Relaxed crystal structures

CuAl3P2S2 (Pmn21), relaxed in r2SCAN:
{"group": "Pmn2_1", "cell": {"a": 7.645, "b": 6.513, "c": 6.236}, "sites": [["Al", "4b", 0.2493, 0.1566, 0], ["Al", "2a", 0, 0.3231, 0.4924], ["Cu", "2a", 0, 0.6724, 1.0028], ["S", "2a", 0, 0.3291, 0.8693], ["S", "2a", 0, 0.6633, 0.3777], ["P", "4b", 0.2441, 0.8224, 0.8725]]}

CuAl2P5 (Pmn21), relaxed in r2SCAN:
{"group": "Pmn2_1", "cell": {"a": 7.538, "b": 6.43, "c": 6.195}, "sites": [["Al", "4b", 0.2532, 0.1754, 0], ["P", "2a", 0, 0.3244, 0.4966], ["Cu", "2a", 0, 0.6561, -0.001], ["P", "2a", 0, 0.3309, 0.8525], ["P", "2a", 0, 0.6409, 0.3656], ["P", "4b", 0.2544, 0.8239, 0.8844]]}

CuAl2SiP3Se (Pmn21), relaxed in r2SCAN:
{"group": "Pmn2_1", "cell": {"a": 7.654, "b": 6.574, "c": 6.29}, "sites": [["Al", "4b", 0.2392, 0.1602, 0], ["Si", "2a", 0, 0.3089, 0.5006], ["Cu", "2a", 0, 0.6631, 0.9725], ["P", "2a", 0, 0.3339, 0.8567], ["Se", "2a", 0, 0.6504, 0.3694], ["P", "4b", 0.2522, 0.8238, 0.8753]]}

CuGa3P2S2 (Pmn21), relaxed in r2SCAN:
{"group": "Pmn2_1", "cell": {"a": 7.673, "b": 6.518, "c": 6.246}, "sites": [["Ga", "4b", 0.2492, 0.1523, 0], ["Ga", "2a", 0, 0.3193, 0.4839], ["Cu", "2a", 0, 0.6661, 0.9979], ["S", "2a", 0, 0.3297, 0.8661], ["S", "2a", 0, 0.6639, 0.3695], ["P", "4b", 0.2401, 0.8193, 0.8708]]}
